Relaxed point defects in SeTe4Cd5 (I-4)

Each is one defect in a periodic cell, named by the atoms that it adds and removes. Nearby atoms may have rearranged, and its site needn't be the most stable one. Unless it was free, the lattice is the bulk crystal's, which may come from another functional.

One Te vacancy (Cd25Se5Te19, charge +2), relaxed in r2SCAN+rVV10:
49
Lattice="0 10.1708 0 -10.1708 0 0 -5.0854 5.0854 16.0778" pbc="T T T"
Te -4.121 2.073 0.045
Te -2.05 6.093 0.036
Cd -0.999 8.233 1.511
Cd -5.085 10.1 1.594
Cd -3.139 4.111 1.692
Cd -9.444 1.517 1.911
Cd -6.809 6.507 2.113
Te -9.211 7.169 3.244
Te -3.015 9.153 3.227
Te -7.098 11.187 3.234
Te -1.07 3.071 3.268
Se -5.035 5.055 3.279
Cd -6.08 3.136 4.811
Cd -4.064 7.052 4.79
Cd -10.133 5.085 4.91
Cd -8.211 9.206 4.97
Cd -1.984 11.144 4.961
Te -4.075 2.069 6.443
Te -6.103 8.09 6.427
Se -10.178 10.181 6.431
Te -8.096 4.056 6.484
Te -2.052 6.097 6.457
Cd -11.124 8.211 7.932
Cd -5.098 10.169 8.02
Cd -9.204 12.111 7.963
Cd -3.128 4.105 8.13
Cd -7.042 6.073 8.145
Se -5.077 5.097 9.627
Te -9.166 7.141 9.644
Te -13.185 9.152 9.601
Te -7.133 11.212 9.639
Te -11.195 13.184 9.632
Cd -4.092 7.063 11.077
Cd -6.051 13.331 11.124
Cd -10.184 5.062 11.229
Cd -8.185 9.198 11.258
Cd -12.125 11.117 11.264
Te -8.098 4.067 12.848
Te -6.12 8.017 12.825
Se -10.128 10.231 12.802
Te -14.177 12.292 12.817
Te -12.291 6.083 12.853
Cd -10.708 8.015 13.974
Cd -5.519 10.379 14.041
Cd -9.13 12.133 14.368
Cd -7.127 6.053 14.578
Cd -13.304 14.285 14.601
Se -5.127 5.08 16.041
Te -11.188 13.137 16.027

One Te vacancy (Cd25Se5Te19, charge -2), relaxed in r2SCAN+rVV10:
49
Lattice="0 10.1708 0 -10.1708 0 0 -5.0854 5.0854 16.0778" pbc="T T T"
Se -10.144 0.007 0.007
Te -6.109 8.139 0.014
Cd -9.342 2.531 0.868
Cd -6.858 5.533 1.055
Cd -0.907 8.16 1.487
Cd -5.108 10.24 1.628
Cd -3.112 4.096 1.762
Te -7.351 1.202 2.943
Te -8.916 7.002 2.945
Te -11.111 3.007 3.202
Se -5.137 5.083 3.191
Te -2.994 9.135 3.199
Cd -6.103 3.068 4.646
Cd -8.202 9.217 4.614
Cd -10.115 5.165 4.708
Cd -4.147 7.026 4.701
Cd -1.919 11.147 4.885
Te -4.08 2.051 6.4
Te -8.103 4.076 6.433
Te -2.043 6.111 6.394
Te -6.18 8.116 6.372
Se -10.089 10.158 6.372
Cd -11.128 8.24 7.916
Cd -5.102 10.14 8.029
Cd -9.228 12.154 7.971
Cd -3.119 4.105 8.111
Cd -7.019 6.045 8.167
Se -5.053 5.04 9.709
Te -9.165 7.152 9.66
Te -13.181 9.146 9.651
Te -7.162 11.191 9.668
Te -11.221 13.224 9.736
Cd -4.044 7.005 11.257
Cd -5.954 13.191 11.3
Cd -10.284 5.206 11.414
Cd -8.258 9.209 11.411
Cd -12.2 11.165 11.456
Te -6.113 8.102 12.848
Te -8.11 14.222 12.829
Se -10.232 10.133 12.925
Te -12.212 6.357 13.137
Te -14.307 11.976 13.137
Cd -9.22 12.13 14.384
Cd -13.308 14.273 14.497
Cd -7.027 6.021 14.564
Cd -11.407 8.812 15.101
Cd -4.888 9.552 15.08
Te -9.146 7.177 16.055
Te -7.143 11.147 16.058

One interstitial Se atom (Cd25Se6Te20, charge -2), relaxed in r2SCAN+rVV10:
51
Lattice="0 10.1708 0 -10.1708 0 0 -5.0854 5.0854 16.0778" pbc="T T T"
Se -0.002 10.164 0.004
Cd -9.229 1.988 1.512
Cd -0.946 8.174 1.518
Cd -3.138 4.104 1.601
Cd -7.032 6.065 1.587
Cd -5.086 10.169 1.643
Se -5.086 5.092 2.973
Te -7.129 1.151 3.164
Te -1.088 2.986 3.171
Te -9.077 7.181 3.165
Te -3.044 9.02 3.167
Cd -10.163 5.084 4.737
Cd -5.953 3.154 4.848
Cd -8.257 9.355 4.825
Cd -1.91 10.985 4.827
Cd -4.218 7.026 4.858
Te -8.354 3.876 6.42
Se -5.082 5.086 6.388
Te -11.979 6.296 6.41
Te -6.272 8.412 6.449
Se -10.17 10.169 6.448
Te -3.903 11.93 6.444
Cd -3.173 4.177 7.944
Cd -6.985 5.991 7.956
Cd -10.95 8.226 8.038
Cd -9.384 12.11 8.04
Cd -5.08 10.169 8.208
Te -8.99 7.105 9.696
Te -13.125 9.067 9.713
Te -7.211 11.271 9.713
Te -11.351 13.234 9.693
Se -5.079 5.084 9.83
Cd -10.176 5.086 11.22
Cd -4.107 7.011 11.248
Cd -6.069 13.334 11.243
Cd -8.192 9.22 11.347
Cd -12.159 11.127 11.348
Te -12.193 6.114 12.9
Te -6.118 8.111 12.894
Se -10.174 10.173 12.863
Te -14.234 12.233 12.895
Te -8.151 14.233 12.896
Cd -11.113 8.221 14.392
Cd -9.214 12.121 14.386
Cd -7.031 6.034 14.55
Cd -5.085 10.169 14.455
Cd -13.307 14.307 14.55
Te -9.139 7.101 16.044
Te -13.207 9.134 16.028
Te -7.136 11.199 16.031
Te -11.194 13.238 16.035

One interstitial Se atom (Cd25Se6Te20, charge -1, atomic moments summing to 0.7 μB), relaxed in r2SCAN+rVV10:
51
Lattice="0 10.1708 0 -10.1708 0 0 -5.0854 5.0854 16.0778" pbc="T T T"
Cd -9.217 1.956 1.521
Cd -0.955 8.206 1.523
Cd -3.127 4.092 1.566
Cd -7.039 6.072 1.563
Cd -5.087 10.167 1.633
Se -5.083 5.083 2.96
Te -7.146 1.072 3.199
Te -1.078 3.004 3.154
Te -9.085 7.164 3.151
Te -3.023 9.101 3.199
Cd -6.088 3.212 4.735
Cd -10.164 5.084 4.717
Cd -4.075 6.956 4.734
Cd -8.22 9.236 4.869
Cd -1.945 11.103 4.87
Te -8.366 3.885 6.427
Se -5.085 5.087 6.406
Te -11.97 6.283 6.422
Te -6.154 8.224 6.444
Se -10.169 10.167 6.409
Te -4.009 12.12 6.446
Cd -10.971 8.261 8.033
Cd -9.374 12.08 8.03
Cd -3.133 4.287 8.083
Cd -7.035 5.891 8.086
Cd -5.084 10.173 8.144
Te -9.028 7.126 9.698
Te -13.143 9.11 9.676
Te -7.201 11.236 9.671
Te -11.316 13.218 9.695
Se -5.084 5.088 9.874
Cd -10.175 5.087 11.236
Cd -6.067 13.279 11.246
Cd -4.109 7.067 11.252
Cd -8.186 9.222 11.361
Cd -12.162 11.13 11.364
Te -12.205 6.122 12.882
Te -6.119 8.124 12.906
Se -10.174 10.172 12.859
Te -14.234 12.221 12.907
Te -8.139 14.224 12.878
Cd -11.118 8.219 14.384
Cd -9.211 12.122 14.377
Cd -7.029 6.029 14.54
Cd -5.082 10.168 14.49
Cd -13.305 14.312 14.541
Te -9.144 7.093 16.034
Te -13.2 9.11 16.049
Te -7.141 11.221 16.046
Te -11.191 13.24 16.029
Se -5.085 15.251 16.074

One interstitial Te atom (Cd25Se5Te21, charge -2), loosely relaxed in r2SCAN+rVV10:
51
Lattice="0 10.1708 0 -10.1708 0 0 -5.0854 5.0854 16.0778" pbc="T T T"
Te -4.075 2.043 0.017
Te -8.009 4.029 0.07
Se -10.133 10.18 0.064
Cd -5.206 10.13 1.548
Cd -9.192 1.964 1.591
Cd -3.201 4.209 1.574
Cd -0.95 8.222 1.555
Cd -7.028 6.08 1.773
Te -1.08 3.198 3.06
Te -3.161 9.038 3.061
Se -5.08 5.038 3.226
Te -9.121 7.209 3.26
Te -7.178 11.153 3.273
Cd -2.766 11.515 4.382
Cd -6.228 3.181 4.772
Cd -10.09 5.071 4.824
Cd -3.874 6.87 4.777
Cd -8.575 9.377 5.023
Se -10.992 10.569 5.692
Te -5.832 7.899 6.362
Te -4.329 2.146 6.544
Te -12.039 6.073 6.531
Te -8.156 4.075 6.552
Cd -9.56 11.989 7.538
Cd -11.218 8.589 7.57
Te -8.577 9.416 7.786
Cd -5.219 10.064 8.138
Cd -3.064 4.098 8.176
Cd -6.988 6.127 8.261
Te -13.112 9.118 9.604
Te -11.122 13.101 9.643
Se -4.977 5.076 9.731
Te -9.124 6.875 9.947
Te -6.929 11.399 9.974
Cd -3.938 7.023 11.16
Cd -8.004 9.118 11.271
Cd -11.985 11.032 11.307
Cd -9.965 4.784 11.441
Cd -5.702 13.329 11.415
Se -10.033 10.071 12.839
Te -12.116 6.015 12.889
Te -5.94 8.033 12.919
Te -13.939 12.151 13.029
Te -7.883 14.117 13.073
Cd -11.111 8.189 14.347
Cd -9.177 12.029 14.378
Cd -4.986 10.113 14.512
Cd -7.005 6.087 14.629
Cd -13.264 14.335 14.635
Te -7.072 11.213 16.041
Te -11.18 13.108 16.051

One interstitial Te atom (Cd25Se5Te21, charge -1, atomic moments summing to 0.6 μB), loosely relaxed in r2SCAN+rVV10:
51
Lattice="0 10.1708 0 -10.1708 0 0 -5.0854 5.0854 16.0778" pbc="T T T"
Te -8.075 4.046 0.043
Se -10.144 10.121 0.065
Cd -9.221 1.951 1.54
Cd -5.214 10.131 1.55
Cd -3.176 4.115 1.572
Cd -0.929 8.167 1.571
Cd -7.088 6.071 1.767
Te -1.081 3.102 3.118
Te -3.145 9.04 3.055
Se -5.09 5.008 3.161
Te -7.214 11.132 3.242
Te -9.083 7.291 3.301
Cd -2.484 11.301 4.552
Cd -6.201 3.13 4.688
Cd -10.203 5.164 4.726
Cd -3.946 6.865 4.679
Cd -8.272 9.369 5.234
Se -10.734 10.295 5.961
Te -5.936 7.933 6.271
Te -8.177 4.156 6.378
Te -4.257 2.139 6.463
Te -12.104 6.181 6.494
Cd -9.724 12.304 7.523
Cd -10.77 8.404 7.896
Cd -4.925 9.998 7.948
Cd -3.139 4.188 8.071
Cd -7.019 6.096 8.107
Te -8.17 10.175 8.161
Se -5.065 5.14 9.636
Te -12.963 9.005 9.573
Te -11.322 13.152 9.649
Te -9.124 6.933 9.766
Te -6.192 10.85 10.432
Cd -4.059 7.071 11.17
Cd -10.207 4.931 11.316
Cd -12.177 11.046 11.319
Cd -5.97 13.462 11.255
Cd -8.172 9.03 11.42
Se -10.157 10.12 12.819
Te -12.238 6.065 12.9
Te -8.104 14.163 12.915
Te -6.043 7.93 12.997
Te -14.132 12.257 12.967
Cd -11.154 8.201 14.361
Cd -9.174 12.029 14.37
Cd -5.037 10.117 14.452
Cd -13.258 14.278 14.642
Cd -7.039 5.935 14.653
Te -7.099 11.183 16.048
Te -9.187 7.091 16.051
Te -11.174 13.088 16.058

Cd in place of one Se atom (Cd26Se4Te20, charge -2), relaxed in r2SCAN+rVV10:
50
Lattice="0 10.1708 0 -10.1708 0 0 -5.0854 5.0854 16.0778" pbc="T T T"
Te -8.226 4.11 0.013
Te -6.019 8.003 0.044
Te -2.097 6.085 0.116
Cd -8.62 1.456 1.061
Cd -3.041 3.897 1.602
Cd -6.959 5.947 1.717
Cd -0.65 8.133 1.679
Cd -4.98 10.067 1.66
Te -10.966 2.745 2.914
Se -4.966 4.975 3.202
Te -2.937 9.018 3.273
Te -7.033 11.1 3.349
Te -8.987 6.914 3.427
Cd -10.237 4.774 4.727
Cd -4.153 6.993 4.732
Cd -6.026 3.126 4.763
Cd -1.917 11.151 4.787
Cd -8.187 9.109 4.985
Te -3.993 2.056 6.404
Te -8.108 4.018 6.449
Te -2.035 6.038 6.374
Se -10.179 10.157 6.412
Te -6.062 8.07 6.529
Cd -11.204 8.208 7.9
Cd -9.205 12.095 7.951
Cd -3.195 4.15 8.112
Cd -5.042 10.2 8.057
Cd -7.092 6.027 8.162
Te -9.198 7.201 9.606
Te -7.099 11.308 9.631
Te -11.285 13.132 9.577
Se -5.118 5.097 9.676
Te -13.163 9.216 9.704
Cd -10.305 5.086 11.109
Cd -4.221 7.119 11.172
Cd -8.322 9.344 11.239
Cd -6.021 13.339 11.327
Cd -12.304 11.303 11.495
Te -8.263 4.125 12.729
Te -6.207 8.347 12.741
Te -12.271 6.187 12.765
Se -10.225 10.287 12.831
Te -14.193 12.589 13.159
Cd -11.311 8.364 14.308
Cd -7.203 6.261 14.388
Cd -9.09 12.164 14.384
Cd -5.152 10.346 14.458
Cd -13.045 14.898 15.11
Te -9.426 7.134 16.006
Cd -5.583 15.127 15.955

Cd in place of one Te atom (Cd26Se5Te19, charge +4), relaxed in r2SCAN+rVV10:
50
Lattice="0 10.1708 0 -10.1708 0 0 -5.0854 5.0854 16.0778" pbc="T T T"
Cd -0.993 8.225 1.449
Cd -5.078 9.967 1.455
Cd -2.906 4.155 1.572
Cd -9.456 1.493 1.917
Cd -5.844 2.955 1.924
Cd -6.778 6.575 2.148
Te -3.014 9.184 3.134
Te -9.215 7.196 3.196
Te -1.037 3.071 3.277
Se -4.99 5.037 3.268
Te -7.101 11.081 3.285
Cd -10.17 5.151 4.864
Cd -4.01 7.271 4.887
Cd -2.033 11.15 4.908
Cd -6.099 3.166 5.076
Cd -8.421 8.997 5.192
Te -2.089 6.085 6.433
Te -6.142 8.104 6.439
Te -8.206 4.113 6.497
Se -10.291 10.222 6.458
Te -4.048 12.21 6.48
Cd -11.205 8.206 7.943
Cd -9.254 12.134 7.978
Cd -3.168 4.125 8.149
Cd -5.149 10.182 8.064
Cd -7.079 6.08 8.174
Te -11.229 3.058 9.612
Se -5.118 5.108 9.612
Te -9.216 7.164 9.608
Te -3.064 9.155 9.603
Te -7.185 11.247 9.619
Cd -4.148 7.071 11.057
Cd -6.109 13.356 11.1
Cd -10.255 5.117 11.195
Cd -8.245 9.222 11.199
Cd -12.17 11.155 11.204
Se -10.167 10.281 12.728
Te -4.036 12.334 12.748
Te -8.179 4.089 12.801
Te -12.357 6.087 12.833
Te -6.18 8.061 12.771
Cd -10.818 8.08 13.818
Cd -5.466 10.389 13.969
Cd -9.163 12.137 14.296
Cd -6.954 5.967 14.397
Cd -13.339 14.276 14.549
Se -5.112 5.091 16.038
Te -9.216 7.182 15.974
Te -7.123 11.24 16.001
Te -11.249 13.06 15.953

Cd in place of one Te atom (Cd26Se5Te19, charge -2), relaxed in r2SCAN+rVV10:
50
Lattice="0 10.1708 0 -10.1708 0 0 -5.0854 5.0854 16.0778" pbc="T T T"
Te -6.023 8.136 0.023
Cd -7.534 3.866 0.75
Cd -9.748 2.253 1.002
Cd -1.032 8.045 1.438
Cd -5.112 10.328 1.578
Cd -3.171 4.132 1.657
Cd -6.797 6.141 1.88
Te -7.335 1.192 3.007
Te -9.098 7.251 3.206
Te -3.014 9.19 3.151
Te -1.109 3.03 3.29
Se -4.857 5.176 3.454
Cd -6.063 3.109 4.625
Cd -10.124 5.142 4.744
Cd -8.155 9.362 4.822
Cd -3.977 7.194 4.884
Cd -1.953 11.118 4.937
Te -4.104 2.033 6.415
Te -8.079 4.075 6.395
Te -6.123 8.162 6.449
Te -12.117 6.142 6.51
Se -10.137 10.181 6.452
Cd -9.163 12.153 7.946
Cd -11.072 8.257 8.04
Cd -3.136 4.103 8.069
Cd -7.012 6.049 8.121
Cd -5.037 10.16 8.112
Se -5.082 4.998 9.639
Te -11.214 13.172 9.605
Te -9.095 7.124 9.696
Te -13.156 9.122 9.736
Te -7.109 11.254 9.662
Cd -4.084 6.914 11.198
Cd -10.179 5.027 11.277
Cd -8.135 9.232 11.333
Cd -5.903 13.24 11.338
Cd -12.153 11.225 11.427
Te -6.131 7.972 12.825
Se -10.067 10.266 12.781
Te -12.205 6.042 12.92
Te -8.113 14.151 12.865
Te -14.296 11.927 13.082
Cd -11.777 8.718 14.136
Cd -9.04 12.035 14.524
Cd -13.337 14.15 14.528
Cd -7.248 6.041 14.596
Cd -14.566 9.177 14.748
Te -9.401 7.331 15.945
Te -6.872 10.928 15.962
Se -5.224 15.119 15.998

Cd in place of one Te atom (Cd26Se5Te19, charge -4), relaxed in r2SCAN+rVV10:
50
Lattice="0 10.1708 0 -10.1708 0 0 -5.0854 5.0854 16.0778" pbc="T T T"
Te -6.087 8.164 0.068
Cd -9.669 2.42 0.707
Cd -7.033 3.398 0.999
Cd -7.605 6.058 1.378
Cd -1.119 8.117 1.443
Cd -5.145 10.374 1.558
Cd -3.223 4.171 1.655
Te -7.323 1.142 3.132
Te -1.078 3.01 3.178
Se -5.16 5.224 3.182
Te -3.095 9.204 3.193
Te -9.283 7.336 3.34
Cd -6.03 3.166 4.597
Cd -10.19 5.079 4.727
Cd -4.055 7.023 4.721
Cd -8.105 9.327 4.944
Cd -1.956 11.16 4.89
Te -4.101 2.078 6.42
Te -8.106 4.056 6.384
Te -12.191 6.105 6.484
Te -6.064 8.089 6.472
Se -10.182 10.191 6.463
Cd -11.121 8.235 7.997
Cd -9.176 12.139 7.959
Cd -3.15 4.111 8.133
Cd -7.032 6.021 8.115
Cd -5.071 10.18 8.083
Te -11.22 13.143 9.632
Se -5.116 5.025 9.662
Te -9.111 7.147 9.665
Te -13.177 9.135 9.697
Te -7.148 11.202 9.676
Cd -4.189 6.997 11.223
Cd -10.137 5.031 11.252
Cd -5.895 13.212 11.313
Cd -8.078 9.138 11.442
Cd -12.126 11.149 11.462
Te -12.224 6.036 12.793
Se -10.089 10.164 12.826
Te -8.092 14.155 12.852
Te -5.961 8.218 12.975
Te -14.276 11.946 13.054
Cd -11.65 8.467 14.354
Cd -6.943 6.032 14.493
Cd -9.175 12.062 14.512
Cd -13.264 14.165 14.472
Cd -14.075 9.82 15.296
Te -9.086 7.187 15.904
Te -7.02 11.042 15.964
Se -15.238 15.092 16.029

Cd in place of one Te atom (Cd26Se5Te19, charge -1, atomic moments summing to 0.5 μB), relaxed in r2SCAN+rVV10:
50
Lattice="0 10.1708 0 -10.1708 0 0 -5.0854 5.0854 16.0778" pbc="T T T"
Te -2.057 6.093 0.039
Cd -7.657 4.164 0.081
Te -6.028 8.166 0.05
Cd -9.668 2.369 1.016
Cd -0.983 8.226 1.539
Cd -5.13 10.332 1.608
Cd -3.154 4.172 1.795
Cd -6.922 6.106 1.8
Te -7.375 1.275 2.907
Te -9.116 7.24 3.237
Te -3.052 9.214 3.209
Te -11.209 3.065 3.309
Se -5.023 5.139 3.392
Cd -6.116 3.068 4.671
Cd -10.125 5.164 4.835
Cd -4.053 7.137 4.825
Cd -8.176 9.424 4.755
Cd -1.943 11.142 4.95
Te -4.1 2.055 6.408
Te -6.169 8.162 6.394
Se -10.118 10.205 6.44
Te -8.086 4.07 6.454
Te -12.198 6.128 6.494
Cd -11.069 8.243 7.967
Cd -5.044 10.137 8.045
Cd -9.192 12.158 8
Cd -3.135 4.087 8.116
Cd -6.975 6.051 8.137
Te -7.085 11.228 9.64
Se -5.067 4.991 9.702
Te -9.109 7.117 9.651
Te -13.146 9.128 9.665
Te -11.245 13.127 9.682
Cd -10.153 5.034 11.244
Cd -4.007 6.961 11.156
Cd -8.131 9.207 11.284
Cd -5.868 13.153 11.34
Cd -12.212 11.134 11.466
Te -6.1 7.967 12.768
Se -10.085 10.175 12.77
Te -8.085 14.123 12.822
Te -12.189 6.017 12.908
Te -14.302 11.848 13.187
Cd -11.02 8.23 14.33
Cd -9.2 12.073 14.413
Cd -6.999 5.908 14.509
Cd -13.28 14.107 14.531
Cd -5.203 9.378 15.045
Se -15.212 15.18 16.05
Te -8.985 7.184 16.059

Cd in place of one Te atom (Cd26Se5Te19, charge -3, atomic moments summing to 0.5 μB), relaxed in r2SCAN+rVV10:
50
Lattice="0 10.1708 0 -10.1708 0 0 -5.0854 5.0854 16.0778" pbc="T T T"
Te -6.091 8.11 0.075
Cd -9.959 2.489 0.818
Cd -7.39 3.578 0.832
Cd -1.072 8.085 1.42
Cd -5.141 10.339 1.549
Cd -3.211 4.189 1.666
Cd -7.107 6.037 1.784
Te -7.336 1.259 2.971
Te -3.057 9.196 3.154
Te -1.141 3.053 3.298
Te -9.194 7.321 3.264
Se -4.985 5.218 3.375
Cd -6.03 3.116 4.625
Cd -10.129 5.142 4.756
Cd -3.99 7.139 4.843
Cd -8.093 9.42 4.813
Cd -1.954 11.102 4.921
Te -4.092 2.039 6.43
Te -8.079 4.064 6.394
Te -6.111 8.149 6.442
Se -10.136 10.179 6.437
Te -12.138 6.128 6.519
Cd -9.178 12.143 7.941
Cd -11.083 8.263 8.02
Cd -3.136 4.097 8.107
Cd -7.004 6.049 8.112
Cd -5.06 10.161 8.111
Te -11.21 13.148 9.628
Se -5.1 4.991 9.651
Te -9.095 7.139 9.68
Te -13.159 9.131 9.723
Te -7.131 11.245 9.671
Cd -4.112 6.934 11.181
Cd -10.142 5.03 11.255
Cd -8.122 9.209 11.372
Cd -5.899 13.222 11.353
Cd -12.135 11.181 11.458
Te -12.216 5.993 12.849
Te -6.05 8.075 12.849
Se -10.08 10.208 12.826
Te -8.111 14.151 12.877
Te -14.274 11.92 13.104
Cd -11.608 8.5 14.275
Cd -7.063 6.027 14.543
Cd -9.126 12.058 14.542
Cd -13.312 14.155 14.542
Cd -14.342 9.362 14.783
Te -9.205 7.259 15.925
Te -6.953 10.994 15.953
Se -5.124 15.148 16.054

One interstitial Cd atom (Cd51Se10Te40, charge +2), relaxed in r2SCAN+rVV10:
101
Lattice="10.1708 10.1708 6.4311 -10.1708 0 12.8622 15.2561 -5.0854 3.2155" pbc="T T T"
Se 0.031 -0.01 0.023
Cd 5.089 -0.001 1.61
Te 11.175 -2.991 3.223
Te 7.154 -1.018 3.219
Te 3.022 1.016 3.219
Cd 4.117 3.127 4.703
Cd 16.232 -3.129 4.757
Cd 10.173 5.091 4.828
Cd 1.957 -0.978 4.889
Cd 12.152 -0.962 4.922
Cd -1.967 0.969 4.895
Cd 8.215 0.979 4.887
Te 4.043 -2.109 6.41
Te 14.238 -2.066 6.436
Se -0.01 -0.028 6.409
Se 10.177 0.03 6.412
Te 6.128 2.107 6.409
Te 16.279 2.077 6.43
Te 2.095 4.086 6.417
Te 12.237 4.077 6.436
Te 8.102 6.117 6.425
Cd 9.373 -2.047 7.79
Cd 0.808 2.045 7.791
Cd 5.088 -0.002 7.877
Cd 11.167 1.97 7.941
Cd 21.313 1.956 7.947
Cd -5.087 -0.015 8.035
Cd 15.252 0.016 8.028
Cd 9.211 8.192 7.96
Cd 7.051 4.139 8.124
Cd 17.211 4.119 8.13
Cd 3.121 6.087 8.131
Cd 13.306 6.058 8.136
Te 7.188 -1.068 9.616
Te -3.02 -1.02 9.643
Te 13.191 1.024 9.643
Te 2.989 1.067 9.619
Te 9.157 3.03 9.618
Te 19.319 3.021 9.631
Se 5.097 5.117 9.625
Se 15.258 5.081 9.642
Te 7.158 9.15 9.636
Te 11.198 -3.015 9.665
Te -1.015 3.013 9.666
Te 11.196 7.138 9.65
Cd 14.289 3.128 11.148
Cd 16.224 7.044 11.13
Cd 6.091 -3.269 11.173
Cd 5.09 -0.005 11.247
Cd 4.079 3.271 11.177
Cd 20.338 5.07 11.25
Cd 6.047 7.069 11.161
Cd 1.817 -1 11.332
Cd 12.157 -0.959 11.338
Cd -1.983 0.968 11.347
Cd 8.353 0.999 11.335
Cd 0.001 5.11 11.251
Cd 10.188 5.074 11.258
Te 8.096 6.101 12.837
Te 8.119 -4.078 12.888
Te 4.02 -2.1 12.888
Se -0.029 0.02 12.882
Se 10.205 -0.022 12.881
Te -4.06 2.068 12.871
Te 6.15 2.099 12.885
Te 16.273 2.075 12.851
Te 2.052 4.088 12.889
Te 12.248 4.051 12.854
Te 18.245 6.089 12.853
Te 4.064 8.101 12.861
Cd -0.998 -1.96 14.371
Cd 9.223 -1.974 14.385
Cd 0.948 1.98 14.381
Cd 11.169 1.959 14.373
Cd 9.174 8.211 14.376
Cd 5.087 -0.001 14.625
Cd -3.131 4.115 14.564
Cd 17.218 4.086 14.566
Cd 13.29 6.031 14.553
Cd 3.127 6.087 14.574
Cd 7.128 4.278 14.713
Te 11.179 7.134 16.048
Te 7.192 -1.043 16.095
Te 13.186 1.012 16.08
Te 2.986 1.059 16.091
Te -1.025 3.032 16.078
Te 9.173 2.993 16.087
Se 5.065 5.1 16.098
Se 15.24 5.053 16.058
Te 1.022 7.155 16.084
Cd 4.114 3.143 17.623
Cd 14.299 3.097 17.594
Cd 6.052 7.067 17.609
Cd 10.158 5.095 17.704
Cd 8.206 0.972 17.803
Cd 1.97 9.174 17.787
Se 10.175 0.006 19.29
Te 12.248 4.059 19.273
Te 8.091 6.11 19.292
Te 4.065 8.102 19.306
Cd 13.221 5.888 21.143

Te in place of one Cd atom (Cd49Se10Te41, charge +2), loosely relaxed in r2SCAN+rVV10:
100
Lattice="10.1708 10.1708 6.4311 -10.1708 0 12.8622 15.2561 -5.0854 3.2155" pbc="T T T"
Cd 5.089 -0.01 1.611
Te 11.19 -3.043 3.218
Te 7.154 -1.025 3.223
Te 3.003 0.997 3.236
Se 5.096 5.081 3.234
Cd 16.312 -3.177 4.669
Cd 4.187 3.073 4.673
Cd 12.031 -0.927 4.849
Cd 1.957 -1.005 4.937
Cd 8.192 0.975 4.911
Cd -2.015 0.874 4.999
Te 14.165 -2.163 6.373
Te 4.057 -2.084 6.445
Se -0.01 -0.034 6.443
Se 10.142 -0.013 6.439
Te 16.337 2.146 6.381
Te 12.244 4.082 6.445
Te 8.103 6.092 6.442
Se 10.16 10.159 6.43
Te 6.099 2.067 6.46
Te 2.133 3.976 6.52
Cd 11.053 2.003 7.869
Cd 21.341 1.958 7.949
Cd 9.205 8.194 7.944
Cd 9.162 -1.971 7.953
Cd -5.097 -0.012 8.057
Cd 5.079 -0.024 8.051
Te 15.252 -0.019 8.053
Cd 0.889 1.838 8.057
Cd 7.059 4.112 8.144
Cd 13.291 6.086 8.143
Cd 17.256 4.2 8.219
Cd 3.151 6.127 8.201
Te 11.17 -3.014 9.646
Te 19.33 2.996 9.645
Se 5.086 5.066 9.65
Te 7.153 9.133 9.637
Te -3.019 -1.016 9.655
Te 7.145 -1.028 9.661
Te 3.022 1.016 9.667
Te 13.094 1.09 9.718
Te -1.04 3.024 9.688
Te 9.153 2.999 9.675
Se 15.246 5.102 9.656
Te 11.181 7.151 9.655
Cd 6.05 -3.137 11.168
Cd 4.102 3.128 11.188
Cd 14.334 3.216 11.249
Cd 6.043 7.037 11.175
Cd 16.228 7.06 11.181
Cd -0.007 5.087 11.307
Cd 10.159 5.096 11.265
Cd 20.323 5.079 11.274
Cd 12.086 -1.053 11.413
Cd 1.945 -0.986 11.363
Cd -1.979 0.953 11.381
Cd 8.188 0.956 11.363
Te 8.092 -4.065 12.867
Te 4.056 -2.078 12.859
Se -0.006 -0.007 12.873
Se 10.161 0.007 12.873
Te -4.078 2.072 12.879
Te 6.097 2.068 12.87
Te 16.271 2.057 12.893
Te 2.068 4.063 12.883
Te 12.218 4.056 12.877
Te 8.086 6.099 12.866
Te 18.258 6.092 12.87
Te 4.063 8.098 12.868
Cd -0.978 -1.957 14.387
Cd 9.207 -1.978 14.373
Cd 5.077 -0.013 14.447
Cd 11.139 1.95 14.401
Cd 0.953 1.959 14.376
Cd 9.18 8.179 14.403
Cd 3.13 -4.12 14.551
Cd -3.115 4.102 14.569
Cd 7.031 4.111 14.559
Cd 17.214 4.119 14.592
Cd 3.12 6.063 14.572
Cd 13.299 6.053 14.585
Te 7.144 -1.027 16.066
Te 3.018 1.013 16.068
Te 13.171 1.023 16.097
Te -1.019 3.007 16.091
Te 9.136 3.027 16.088
Se 5.089 5.089 16.086
Se 15.25 5.078 16.087
Te 1.019 7.154 16.082
Te 11.188 7.15 16.084
Cd 4.025 3.162 17.536
Cd 14.289 3.125 17.601
Cd 6.045 7.059 17.598
Cd 8.3 0.91 17.715
Cd -0.006 5.09 17.678
Cd 10.185 5.087 17.697
Cd 1.96 9.194 17.775
Te 12.242 4.058 19.298
Te 8.095 6.101 19.288
Te 4.06 8.104 19.296
